Relaxed structures from a DFT study of F at the Σ5 (310)[001] symmetric tilt grain boundary in fcc Cu

They can include metastable forms and reference structures, such as a clean host or a free molecule. Learned potentials proposed many of the starting structures, and made any amorphous part.

A periodic cell (Cu160F), relaxed in r2SCAN with the first 24 atoms held:
161
Lattice="7.1513 5.6536 0 -7.1513 5.6536 0 0 0 23.2678" pbc="T T T"
Cu 0.894 0.896 0
Cu -4.469 4.713 0
Cu -0.894 4.713 0
Cu 2.682 4.714 0
Cu -2.682 6.549 0
Cu 0.894 6.549 0
Cu 4.47 6.549 0
Cu -0.894 10.367 0
Cu -2.681 3.13 1.147
Cu 0.894 3.131 1.147
Cu -2.682 8.784 1.147
Cu 0.894 8.784 1.147
Cu -0.894 1.404 1.563
Cu -4.469 7.059 1.563
Cu -0.894 7.058 1.563
Cu 2.682 7.058 1.563
Cu -0.894 1.404 21.704
Cu -4.469 7.059 21.704
Cu -0.894 7.058 21.704
Cu 2.682 7.058 21.704
Cu -2.681 3.13 22.12
Cu 0.894 3.131 22.12
Cu -2.682 8.784 22.12
Cu 0.894 8.784 22.12
Cu -6.257 5.355 2.09
Cu -2.679 5.353 2.091
Cu 0.894 5.353 2.092
Cu 4.468 5.353 2.091
Cu -4.468 3.692 2.694
Cu -0.893 3.69 2.696
Cu 2.682 3.69 2.697
Cu -0.895 9.347 2.694
Cu 0.894 1.947 3.277
Cu -2.682 7.6 3.279
Cu 0.894 7.599 3.28
Cu 4.47 7.6 3.278
Cu -4.468 5.922 3.813
Cu -0.892 5.919 3.816
Cu 2.681 5.919 3.816
Cu 6.257 5.922 3.812
Cu -2.677 4.227 4.373
Cu 0.894 4.226 4.377
Cu 4.468 4.226 4.373
Cu 0.895 9.882 4.365
Cu -0.892 8.177 4.947
Cu 2.685 8.178 4.946
Cu -0.89 2.526 4.953
Cu 2.681 2.526 4.954
Cu 0.896 0.824 5.511
Cu -2.681 6.475 5.513
Cu 0.895 6.473 5.521
Cu 4.472 6.475 5.512
Cu -4.469 4.782 6.06
Cu -0.889 4.785 6.076
Cu 2.682 4.784 6.076
Cu -0.888 10.436 6.058
Cu -2.681 3.082 6.627
Cu 0.895 3.085 6.643
Cu -2.679 8.736 6.627
Cu 0.896 8.738 6.619
Cu -0.887 1.375 7.204
Cu -4.471 7.03 7.204
Cu -0.893 7.038 7.203
Cu 2.687 7.038 7.202
Cu -6.254 5.342 7.762
Cu -2.688 5.335 7.76
Cu 0.896 5.342 7.787
Cu 4.481 5.335 7.758
Cu -0.898 3.647 8.312
Cu 2.692 3.647 8.312
Cu -4.473 3.667 8.305
Cu -0.884 9.322 8.302
Cu 0.897 1.904 8.903
Cu -2.689 7.577 8.877
Cu 0.897 7.602 8.875
Cu 4.485 7.579 8.877
Cu -4.459 5.912 9.49
Cu -0.939 5.901 9.463
Cu 2.736 5.901 9.461
Cu 6.253 5.912 9.49
Cu 0.897 4.126 10.018
Cu -2.685 4.213 10.037
Cu 4.481 4.213 10.035
Cu 0.897 9.907 10.038
Cu -0.938 8.163 10.438
Cu 2.733 8.159 10.44
Cu -0.906 2.467 10.477
Cu 2.701 2.466 10.474
Cu 0.901 6.276 11.058
Cu 0.898 0.944 11.636
Cu -0.912 4.725 11.617
Cu 2.71 4.721 11.616
Cu -4.45 4.784 11.62
Cu -2.668 6.58 11.596
Cu 4.462 6.578 11.611
Cu -0.905 10.437 11.62
F 0.892 7.822 12.294
Cu -0.904 2.536 12.782
Cu 2.704 2.533 12.78
Cu -1.102 8.245 12.795
Cu 2.894 8.246 12.797
Cu -2.651 4.311 13.232
Cu 0.9 4.282 13.185
Cu 4.448 4.312 13.233
Cu 0.899 10.04 13.233
Cu -4.45 5.972 13.749
Cu 6.245 5.974 13.748
Cu -0.923 5.969 13.766
Cu 2.716 5.97 13.764
Cu 0.899 1.975 14.336
Cu -2.712 7.632 14.406
Cu 4.507 7.634 14.405
Cu 0.898 7.676 14.462
Cu -4.459 3.729 14.949
Cu -0.871 3.716 14.938
Cu 2.667 3.717 14.937
Cu -0.896 9.382 14.949
Cu -6.254 5.394 15.494
Cu -2.68 5.39 15.504
Cu 0.898 5.401 15.459
Cu 4.476 5.391 15.503
Cu 2.692 7.088 16.049
Cu -0.873 1.428 16.051
Cu -4.483 7.082 16.05
Cu -0.898 7.087 16.05
Cu -2.667 3.132 16.635
Cu 0.897 3.13 16.623
Cu -2.69 8.787 16.635
Cu 0.897 8.795 16.648
Cu -4.465 4.825 17.203
Cu -0.884 4.826 17.19
Cu 2.676 4.827 17.19
Cu -0.893 10.479 17.202
Cu 0.896 0.855 17.75
Cu -2.68 6.513 17.744
Cu 0.896 6.51 17.74
Cu 4.474 6.513 17.743
Cu -0.888 2.556 18.314
Cu 2.68 2.555 18.314
Cu -0.895 8.21 18.313
Cu 2.688 8.209 18.313
Cu -2.676 4.254 18.893
Cu 0.896 4.253 18.889
Cu 4.467 4.253 18.892
Cu 0.896 9.905 18.899
Cu -0.892 5.942 19.448
Cu 2.683 5.942 19.447
Cu -4.467 5.941 19.453
Cu 6.258 5.941 19.452
Cu 0.895 1.962 19.987
Cu -2.68 7.617 19.986
Cu 0.896 7.615 19.982
Cu 4.471 7.616 19.986
Cu -4.468 3.703 20.575
Cu -0.893 3.704 20.573
Cu 2.681 3.704 20.573
Cu -0.895 9.356 20.575
Cu -6.256 5.361 21.174
Cu -2.68 5.361 21.175
Cu 0.895 5.361 21.173
Cu 4.47 5.361 21.174

A periodic cell (Cu160F), relaxed in r2SCAN with the first 24 atoms held:
161
Lattice="7.1513 5.6536 0 -7.1513 5.6536 0 0 0 23.2678" pbc="T T T"
Cu 0.894 0.896 0
Cu -4.469 4.713 0
Cu -0.894 4.713 0
Cu 2.682 4.714 0
Cu -2.682 6.549 0
Cu 0.894 6.549 0
Cu 4.47 6.549 0
Cu -0.894 10.367 0
Cu -2.681 3.13 1.147
Cu 0.894 3.131 1.147
Cu -2.682 8.784 1.147
Cu 0.894 8.784 1.147
Cu -0.894 1.404 1.563
Cu -4.469 7.059 1.563
Cu -0.894 7.058 1.563
Cu 2.682 7.058 1.563
Cu -0.894 1.404 21.704
Cu -4.469 7.059 21.704
Cu -0.894 7.058 21.704
Cu 2.682 7.058 21.704
Cu -2.681 3.13 22.12
Cu 0.894 3.131 22.12
Cu -2.682 8.784 22.12
Cu 0.894 8.784 22.12
Cu -6.257 5.361 2.093
Cu -2.683 5.36 2.091
Cu 0.894 5.361 2.092
Cu 4.472 5.36 2.092
Cu -4.47 3.704 2.695
Cu -0.895 3.704 2.692
Cu 2.684 3.704 2.693
Cu -0.892 9.357 2.694
Cu 0.894 1.963 3.284
Cu -2.681 7.616 3.28
Cu 0.895 7.615 3.28
Cu 4.47 7.615 3.281
Cu -4.469 5.942 3.82
Cu -0.896 5.942 3.815
Cu 2.686 5.941 3.816
Cu 6.259 5.942 3.819
Cu -2.685 4.253 4.374
Cu 0.896 4.251 4.368
Cu 4.475 4.254 4.374
Cu 0.895 9.906 4.378
Cu -0.895 2.557 4.953
Cu 2.688 2.556 4.954
Cu -0.888 8.209 4.953
Cu 2.68 8.208 4.953
Cu 0.895 0.857 5.525
Cu -2.679 6.513 5.522
Cu 0.895 6.508 5.516
Cu 4.47 6.513 5.522
Cu -4.475 4.826 6.077
Cu -0.893 4.825 6.065
Cu 2.686 4.825 6.066
Cu -0.884 10.48 6.078
Cu -2.692 3.133 6.63
Cu 0.895 3.141 6.619
Cu -2.669 8.787 6.632
Cu 0.896 8.784 6.642
Cu -0.899 1.435 7.217
Cu -4.459 7.089 7.216
Cu -0.874 7.08 7.216
Cu 2.667 7.081 7.215
Cu -6.255 5.403 7.807
Cu -2.677 5.391 7.761
Cu 0.896 5.391 7.773
Cu 4.47 5.39 7.763
Cu -4.486 3.717 8.327
Cu -0.898 3.729 8.32
Cu 2.691 3.727 8.32
Cu -0.871 9.369 8.329
Cu 0.897 2.022 8.805
Cu -2.644 7.633 8.861
Cu 0.898 7.629 8.93
Cu 4.437 7.632 8.857
Cu -4.435 5.971 9.502
Cu -0.905 5.974 9.518
Cu 2.701 5.973 9.517
Cu 6.229 5.969 9.501
Cu -2.705 4.313 10.031
Cu 4.499 4.311 10.035
Cu 0.897 4.388 10.034
Cu 0.898 9.935 10.076
Cu -1.108 2.589 10.472
Cu 2.897 2.589 10.474
Cu -0.907 8.188 10.488
Cu 2.704 8.187 10.486
F 0.891 2.172 10.968
Cu -4.444 4.722 11.647
Cu -0.905 4.786 11.643
Cu 2.7 4.784 11.644
Cu 0.897 6.599 11.632
Cu -0.909 10.378 11.648
Cu -2.692 6.58 11.671
Cu 4.484 6.577 11.665
Cu -6.25 6.279 12.208
Cu -0.932 2.507 12.828
Cu 2.731 2.509 12.829
Cu -0.905 8.122 12.793
Cu 2.701 8.121 12.791
Cu -2.669 4.212 13.227
Cu 4.468 4.212 13.226
Cu 0.899 4.254 13.229
Cu 0.899 9.781 13.246
Cu -4.416 5.9 13.802
Cu -0.897 5.912 13.777
Cu 2.693 5.911 13.776
Cu 6.211 5.9 13.802
Cu 0.899 1.948 14.393
Cu -2.667 7.579 14.388
Cu 0.898 7.558 14.363
Cu 4.463 7.578 14.387
Cu -4.458 3.648 14.954
Cu -0.883 3.668 14.963
Cu 2.679 3.669 14.964
Cu -0.898 9.301 14.954
Cu -6.254 5.342 15.479
Cu -2.669 5.335 15.505
Cu 0.897 5.344 15.504
Cu 4.465 5.334 15.506
Cu -0.893 1.383 16.064
Cu -4.464 7.037 16.064
Cu -0.887 7.03 16.062
Cu 2.681 7.031 16.061
Cu -2.678 3.081 16.639
Cu 0.897 3.085 16.647
Cu -2.679 8.735 16.639
Cu 0.897 8.739 16.623
Cu -4.469 4.785 17.192
Cu -0.889 4.783 17.207
Cu 2.681 4.783 17.208
Cu -0.89 10.438 17.191
Cu 0.897 0.819 17.744
Cu -2.678 6.474 17.753
Cu 0.897 6.478 17.754
Cu 4.471 6.475 17.753
Cu -0.893 2.523 18.32
Cu 2.684 2.523 18.321
Cu -0.89 8.18 18.314
Cu 2.681 8.179 18.314
Cu -2.683 4.226 18.894
Cu 0.895 4.229 18.901
Cu 4.474 4.227 18.894
Cu 0.896 9.88 18.89
Cu -4.47 5.919 19.451
Cu -0.893 5.922 19.455
Cu 2.683 5.921 19.455
Cu 6.26 5.918 19.451
Cu 0.895 1.945 19.986
Cu -2.681 7.6 19.988
Cu 0.895 7.6 19.989
Cu 4.47 7.6 19.988
Cu -4.47 3.69 20.571
Cu -0.895 3.691 20.573
Cu 2.683 3.691 20.573
Cu -0.893 9.343 20.572
Cu -6.256 5.354 21.175
Cu -2.682 5.354 21.175
Cu 0.895 5.354 21.177
Cu 4.472 5.354 21.176

A periodic cell (Cu159F), relaxed in r2SCAN with the first 24 atoms held:
160
Lattice="7.1513 5.6536 0 -7.1513 5.6536 0 0 0 23.2678" pbc="T T T"
Cu 0.894 0.896 0
Cu -4.469 4.713 0
Cu -0.894 4.713 0
Cu 2.682 4.714 0
Cu -2.682 6.549 0
Cu 0.894 6.549 0
Cu 4.47 6.549 0
Cu -0.894 10.367 0
Cu -2.681 3.13 1.147
Cu 0.894 3.131 1.147
Cu -2.682 8.784 1.147
Cu 0.894 8.784 1.147
Cu -0.894 1.404 1.563
Cu -4.469 7.059 1.563
Cu -0.894 7.058 1.563
Cu 2.682 7.058 1.563
Cu -0.894 1.404 21.704
Cu -4.469 7.059 21.704
Cu -0.894 7.058 21.704
Cu 2.682 7.058 21.704
Cu -2.681 3.13 22.12
Cu 0.894 3.131 22.12
Cu -2.682 8.784 22.12
Cu 0.894 8.784 22.12
Cu -6.258 5.359 2.1
Cu -2.681 5.357 2.101
Cu 0.893 5.358 2.101
Cu 4.47 5.358 2.099
Cu -4.47 3.697 2.705
Cu -0.894 3.695 2.711
Cu 2.682 3.697 2.708
Cu -0.894 9.351 2.704
Cu 0.894 1.957 3.294
Cu -2.683 7.611 3.29
Cu 0.895 7.61 3.291
Cu 4.472 7.611 3.292
Cu -4.471 5.936 3.829
Cu -0.893 5.934 3.83
Cu 2.686 5.935 3.83
Cu 6.259 5.936 3.83
Cu -2.683 4.244 4.393
Cu 0.896 4.244 4.395
Cu 4.472 4.245 4.391
Cu 0.894 9.899 4.389
Cu -0.889 2.544 4.983
Cu 2.683 2.546 4.975
Cu -0.894 8.198 4.969
Cu 2.686 8.199 4.973
Cu 0.891 0.847 5.55
Cu -2.686 6.5 5.539
Cu 0.899 6.5 5.539
Cu 4.474 6.5 5.545
Cu -4.474 4.816 6.096
Cu -0.894 4.813 6.089
Cu 2.692 4.816 6.096
Cu -0.894 10.465 6.096
Cu 0.893 8.769 6.649
Cu -2.683 3.116 6.665
Cu 0.904 3.117 6.669
Cu -2.678 8.769 6.66
Cu -4.471 7.072 7.248
Cu -0.895 7.067 7.229
Cu 2.693 7.075 7.246
Cu -0.897 1.418 7.255
Cu -6.267 5.375 7.819
Cu -2.689 5.378 7.805
Cu 0.905 5.384 7.794
Cu 4.482 5.385 7.826
Cu -4.477 3.713 8.338
Cu -0.891 3.706 8.331
Cu 2.697 3.712 8.348
Cu -0.887 9.351 8.354
Cu 0.896 1.969 8.939
Cu -2.672 7.603 8.931
Cu 0.891 7.625 8.904
Cu 4.47 7.631 8.96
Cu -0.885 5.933 9.504
Cu -4.49 5.954 9.534
Cu 2.696 5.974 9.547
Cu 6.289 5.964 9.54
Cu 4.486 4.192 10.055
Cu -2.684 4.269 10.081
Cu 0.906 4.274 10.05
Cu 0.843 9.918 10.129
Cu 2.695 2.537 10.485
Cu -0.872 2.571 10.486
Cu -0.864 8.127 10.486
Cu 2.625 8.237 10.479
Cu 0.95 1.031 11.639
Cu -4.484 4.808 11.634
Cu -0.875 4.801 11.631
Cu 2.669 4.763 11.63
F 5.626 5.208 11.617
Cu -2.674 6.623 11.632
Cu 0.921 6.612 11.635
Cu 4.313 6.879 11.638
Cu 2.7 2.541 12.783
Cu -0.872 2.574 12.785
Cu -0.861 8.131 12.779
Cu 2.623 8.243 12.789
Cu 0.843 9.922 13.14
Cu 4.492 4.2 13.206
Cu -2.683 4.274 13.185
Cu 0.908 4.275 13.212
Cu -4.487 5.957 13.734
Cu 2.698 5.975 13.715
Cu 6.29 5.968 13.724
Cu -0.884 5.935 13.76
Cu 0.9 1.97 14.326
Cu -2.669 7.606 14.335
Cu 4.471 7.636 14.309
Cu 0.894 7.627 14.36
Cu -4.477 3.717 14.93
Cu -0.892 3.71 14.937
Cu 2.698 3.714 14.919
Cu -0.886 9.354 14.911
Cu -6.267 5.378 15.447
Cu 4.485 5.387 15.437
Cu -2.687 5.381 15.462
Cu 0.906 5.387 15.47
Cu -0.897 1.423 16.012
Cu -4.468 7.074 16.019
Cu -0.893 7.071 16.037
Cu 2.694 7.075 16.017
Cu -2.683 3.119 16.602
Cu 0.904 3.118 16.597
Cu -2.675 8.771 16.606
Cu 0.895 8.772 16.616
Cu -4.474 4.819 17.172
Cu -0.894 4.817 17.178
Cu 2.693 4.817 17.171
Cu -0.894 10.466 17.17
Cu 0.893 0.848 17.716
Cu -2.683 6.503 17.727
Cu 0.902 6.502 17.728
Cu 4.475 6.501 17.718
Cu -0.89 2.546 18.285
Cu 2.684 2.547 18.293
Cu -0.892 8.201 18.299
Cu 2.686 8.199 18.292
Cu -2.682 4.247 18.874
Cu 0.897 4.246 18.871
Cu 4.472 4.246 18.875
Cu 0.895 9.9 18.878
Cu -4.471 5.938 19.437
Cu -0.893 5.936 19.437
Cu 2.685 5.936 19.438
Cu 6.259 5.936 19.436
Cu 0.893 1.959 19.973
Cu -2.681 7.612 19.976
Cu 0.896 7.612 19.976
Cu 4.473 7.612 19.974
Cu -4.469 3.698 20.561
Cu -0.893 3.696 20.557
Cu 2.682 3.697 20.561
Cu -0.894 9.353 20.564
Cu -6.257 5.36 21.166
Cu -2.68 5.358 21.166
Cu 0.895 5.359 21.166
Cu 4.47 5.359 21.166

A periodic cell (Cu160F), relaxed in r2SCAN with the first 24 atoms held:
161
Lattice="7.1513 5.6536 0 -7.1513 5.6536 0 0 0 23.2678" pbc="T T T"
Cu 0.894 0.896 0
Cu -4.469 4.713 0
Cu -0.894 4.713 0
Cu 2.682 4.714 0
Cu -2.682 6.549 0
Cu 0.894 6.549 0
Cu 4.47 6.549 0
Cu -0.894 10.367 0
Cu -2.681 3.13 1.147
Cu 0.894 3.131 1.147
Cu -2.682 8.784 1.147
Cu 0.894 8.784 1.147
Cu -0.894 1.404 1.563
Cu -4.469 7.059 1.563
Cu -0.894 7.058 1.563
Cu 2.682 7.058 1.563
Cu -0.894 1.404 21.704
Cu -4.469 7.059 21.704
Cu -0.894 7.058 21.704
Cu 2.682 7.058 21.704
Cu -2.681 3.13 22.12
Cu 0.894 3.131 22.12
Cu -2.682 8.784 22.12
Cu 0.894 8.784 22.12
Cu -6.257 5.356 2.091
Cu -2.683 5.357 2.091
Cu 0.893 5.357 2.091
Cu 4.471 5.356 2.09
Cu -4.469 3.694 2.696
Cu -0.894 3.698 2.694
Cu 2.682 3.699 2.694
Cu -0.895 9.348 2.694
Cu 0.894 1.953 3.277
Cu -2.683 7.607 3.281
Cu 0.894 7.605 3.279
Cu 4.471 7.607 3.281
Cu -4.47 5.928 3.816
Cu -0.895 5.931 3.814
Cu 2.686 5.932 3.813
Cu 6.259 5.928 3.814
Cu -2.681 4.24 4.372
Cu 0.895 4.243 4.372
Cu 4.471 4.239 4.371
Cu 0.895 9.883 4.37
Cu -0.886 2.542 4.948
Cu 2.678 2.542 4.949
Cu -0.892 8.189 4.955
Cu 2.684 8.19 4.955
Cu 0.894 0.83 5.509
Cu -2.688 6.492 5.52
Cu 0.896 6.495 5.515
Cu 4.478 6.492 5.52
Cu -4.478 4.792 6.066
Cu -0.889 4.812 6.068
Cu 2.682 4.811 6.068
Cu -0.881 10.445 6.067
Cu -2.671 3.105 6.62
Cu 0.896 3.113 6.633
Cu -2.689 8.759 6.62
Cu 0.896 8.752 6.652
Cu -0.858 1.394 7.199
Cu -4.501 7.047 7.2
Cu -0.89 7.07 7.213
Cu 2.684 7.07 7.214
Cu -6.255 5.35 7.791
Cu -2.703 5.359 7.752
Cu 0.898 5.397 7.781
Cu 4.497 5.36 7.753
Cu -4.447 3.683 8.325
Cu -0.888 3.691 8.302
Cu 2.683 3.692 8.303
Cu -0.909 9.337 8.325
Cu -2.748 7.591 8.831
Cu 4.542 7.594 8.831
Cu 0.898 1.931 8.914
Cu 0.898 7.625 8.957
Cu -0.933 5.95 9.443
Cu 2.73 5.952 9.447
Cu -4.49 5.929 9.537
Cu 6.284 5.932 9.538
Cu 0.898 4.187 9.954
Cu -2.646 4.3 10.03
Cu 4.443 4.298 10.031
Cu 0.898 9.852 10.029
Cu -1.129 8.151 10.445
Cu 2.929 8.155 10.448
Cu -0.903 2.525 10.479
Cu 2.7 2.521 10.479
Cu 0.896 0.932 11.633
Cu -4.491 4.673 11.631
Cu 2.71 4.746 11.63
Cu -0.912 4.75 11.628
Cu -2.766 6.522 11.637
Cu 4.563 6.522 11.638
Cu 0.899 7.93 11.631
Cu -0.863 10.325 11.631
F 0.9 5.867 11.659
Cu -0.903 2.524 12.788
Cu 2.699 2.524 12.789
Cu -1.125 8.157 12.823
Cu 2.923 8.157 12.825
Cu -2.645 4.298 13.232
Cu 4.442 4.299 13.234
Cu 0.899 9.856 13.235
Cu 0.899 4.183 13.311
Cu -4.487 5.931 13.729
Cu 6.283 5.93 13.728
Cu -0.935 5.95 13.82
Cu 2.73 5.95 13.821
Cu 0.899 1.93 14.35
Cu 0.898 7.629 14.314
Cu -2.746 7.595 14.433
Cu 4.543 7.593 14.434
Cu -4.448 3.685 14.944
Cu -0.908 9.34 14.945
Cu -0.889 3.692 14.963
Cu 2.682 3.692 14.963
Cu -6.254 5.351 15.475
Cu -2.702 5.36 15.513
Cu 0.896 5.397 15.485
Cu 4.497 5.36 15.514
Cu -0.858 1.394 16.066
Cu -4.499 7.049 16.066
Cu -0.89 7.07 16.052
Cu 2.684 7.07 16.053
Cu -2.67 3.105 16.646
Cu 0.896 3.113 16.633
Cu -2.687 8.761 16.646
Cu 0.896 8.755 16.617
Cu -4.478 4.794 17.201
Cu -0.889 4.812 17.199
Cu 2.681 4.812 17.199
Cu -0.88 10.447 17.202
Cu -2.686 6.492 17.746
Cu 0.896 6.495 17.75
Cu 4.479 6.492 17.746
Cu 0.897 0.832 17.757
Cu -0.887 2.542 18.318
Cu 2.678 2.543 18.319
Cu -0.892 8.189 18.312
Cu 2.682 8.19 18.312
Cu -2.681 4.24 18.895
Cu 0.896 4.243 18.894
Cu 4.471 4.24 18.896
Cu 0.896 9.885 18.897
Cu -4.469 5.929 19.453
Cu -0.896 5.931 19.453
Cu 2.685 5.932 19.453
Cu 6.259 5.929 19.453
Cu 0.895 1.954 19.99
Cu -2.682 7.607 19.986
Cu 0.895 7.606 19.988
Cu 4.471 7.608 19.985
Cu -4.469 3.695 20.573
Cu -0.894 3.698 20.574
Cu 2.681 3.699 20.575
Cu -0.894 9.348 20.573
Cu -6.257 5.357 21.175
Cu -2.682 5.357 21.177
Cu 0.895 5.358 21.175
Cu 4.472 5.358 21.176

A periodic cell (Cu159F), relaxed in r2SCAN with the first 24 atoms held:
160
Lattice="7.1513 5.6536 0 -7.1513 5.6536 0 0 0 23.2678" pbc="T T T"
Cu 0.894 0.896 0
Cu -4.469 4.713 0
Cu -0.894 4.713 0
Cu 2.682 4.714 0
Cu -2.682 6.549 0
Cu 0.894 6.549 0
Cu 4.47 6.549 0
Cu -0.894 10.367 0
Cu -2.681 3.13 1.147
Cu 0.894 3.131 1.147
Cu -2.682 8.784 1.147
Cu 0.894 8.784 1.147
Cu -0.894 1.404 1.563
Cu -4.469 7.059 1.563
Cu -0.894 7.058 1.563
Cu 2.682 7.058 1.563
Cu -0.894 1.404 21.704
Cu -4.469 7.059 21.704
Cu -0.894 7.058 21.704
Cu 2.682 7.058 21.704
Cu -2.681 3.13 22.12
Cu 0.894 3.131 22.12
Cu -2.682 8.784 22.12
Cu 0.894 8.784 22.12
Cu -6.256 5.357 2.096
Cu -2.683 5.357 2.097
Cu 0.893 5.357 2.095
Cu 4.47 5.358 2.095
Cu -4.468 3.696 2.702
Cu -0.895 3.696 2.703
Cu 2.681 3.699 2.699
Cu -0.892 9.351 2.7
Cu 0.894 1.955 3.285
Cu -2.682 7.609 3.287
Cu 0.894 7.609 3.285
Cu 4.469 7.609 3.285
Cu -4.468 5.933 3.824
Cu -0.894 5.933 3.824
Cu 2.68 5.934 3.822
Cu 6.259 5.933 3.825
Cu -2.682 4.241 4.388
Cu 0.893 4.241 4.382
Cu 4.471 4.243 4.375
Cu 0.897 9.894 4.383
Cu -0.894 2.542 4.966
Cu 2.682 2.543 4.961
Cu -0.89 8.197 4.962
Cu 2.683 8.196 4.966
Cu 0.894 0.844 5.53
Cu -2.681 6.497 5.533
Cu 0.897 6.497 5.529
Cu 4.47 6.5 5.529
Cu -4.47 4.809 6.087
Cu -0.891 4.809 6.085
Cu 2.683 4.808 6.078
Cu -0.891 10.462 6.08
Cu 0.894 3.111 6.648
Cu -2.68 8.774 6.63
Cu -2.682 3.109 6.653
Cu 0.894 8.763 6.652
Cu -0.887 1.412 7.235
Cu -4.48 7.067 7.223
Cu -0.881 7.067 7.222
Cu 2.678 7.064 7.236
Cu -6.27 5.367 7.788
Cu -2.681 5.371 7.794
Cu 0.908 5.369 7.787
Cu 4.472 5.379 7.775
Cu -4.477 3.686 8.33
Cu -0.883 3.688 8.328
Cu 2.683 3.703 8.334
Cu -0.892 9.354 8.338
Cu -2.681 7.62 8.84
Cu 0.898 1.964 8.931
Cu 0.891 7.617 8.936
Cu 4.473 7.598 8.913
Cu -4.497 5.926 9.481
Cu -0.866 5.927 9.482
Cu 2.673 5.959 9.529
Cu 6.273 5.958 9.528
Cu -2.68 4.237 10.023
Cu 4.472 4.302 10.016
Cu 0.898 4.252 10.095
Cu 0.896 9.902 10.097
Cu -0.904 2.532 10.485
Cu 2.684 2.519 10.461
Cu -0.902 8.165 10.469
Cu 2.7 8.186 10.489
Cu 0.893 0.935 11.625
Cu -4.421 4.789 11.633
Cu -0.936 4.787 11.633
Cu 2.713 4.769 11.632
Cu 0.892 6.591 11.642
Cu 4.474 6.603 11.638
F -2.712 7.486 11.642
Cu -0.919 10.418 11.631
Cu -0.904 2.533 12.779
Cu 2.703 2.513 12.799
Cu -0.895 8.173 12.802
Cu 2.699 8.186 12.782
Cu -2.677 4.235 13.242
Cu 0.901 4.246 13.167
Cu 0.898 9.903 13.168
Cu 4.476 4.306 13.251
Cu 2.672 5.959 13.739
Cu 6.276 5.958 13.737
Cu -4.493 5.923 13.787
Cu -0.862 5.926 13.783
Cu 0.906 1.963 14.327
Cu 0.893 7.617 14.333
Cu -2.674 7.622 14.431
Cu 4.475 7.596 14.351
Cu -4.475 3.687 14.938
Cu -0.88 3.688 14.935
Cu 2.686 3.701 14.93
Cu -0.889 9.356 14.933
Cu -6.266 5.368 15.479
Cu -2.678 5.37 15.472
Cu 0.912 5.368 15.477
Cu 4.472 5.38 15.492
Cu -0.884 1.413 16.029
Cu -4.477 7.066 16.043
Cu -0.878 7.066 16.044
Cu 2.679 7.065 16.031
Cu -2.677 3.109 16.612
Cu 0.898 3.109 16.614
Cu -2.679 8.776 16.638
Cu 0.897 8.763 16.617
Cu -4.469 4.809 17.181
Cu -0.889 4.808 17.181
Cu 2.684 4.809 17.187
Cu -0.89 10.463 17.189
Cu 0.895 0.843 17.737
Cu -2.678 6.495 17.732
Cu 0.899 6.496 17.736
Cu 4.472 6.5 17.736
Cu -0.892 2.541 18.301
Cu 2.682 2.543 18.305
Cu -0.89 8.197 18.305
Cu 2.685 8.196 18.301
Cu -2.679 4.241 18.878
Cu 0.894 4.24 18.884
Cu 4.472 4.245 18.892
Cu 0.897 9.895 18.885
Cu -4.468 5.932 19.443
Cu -0.892 5.933 19.442
Cu 2.683 5.933 19.444
Cu 6.26 5.933 19.445
Cu 0.896 1.955 19.982
Cu -2.68 7.608 19.98
Cu 0.895 7.609 19.981
Cu 4.471 7.61 19.981
Cu -4.468 3.696 20.565
Cu -0.895 3.696 20.565
Cu 2.681 3.696 20.568
Cu -0.893 9.351 20.569
Cu -6.256 5.358 21.171
Cu -2.679 5.357 21.169
Cu 0.895 5.358 21.17
Cu 4.47 5.359 21.171
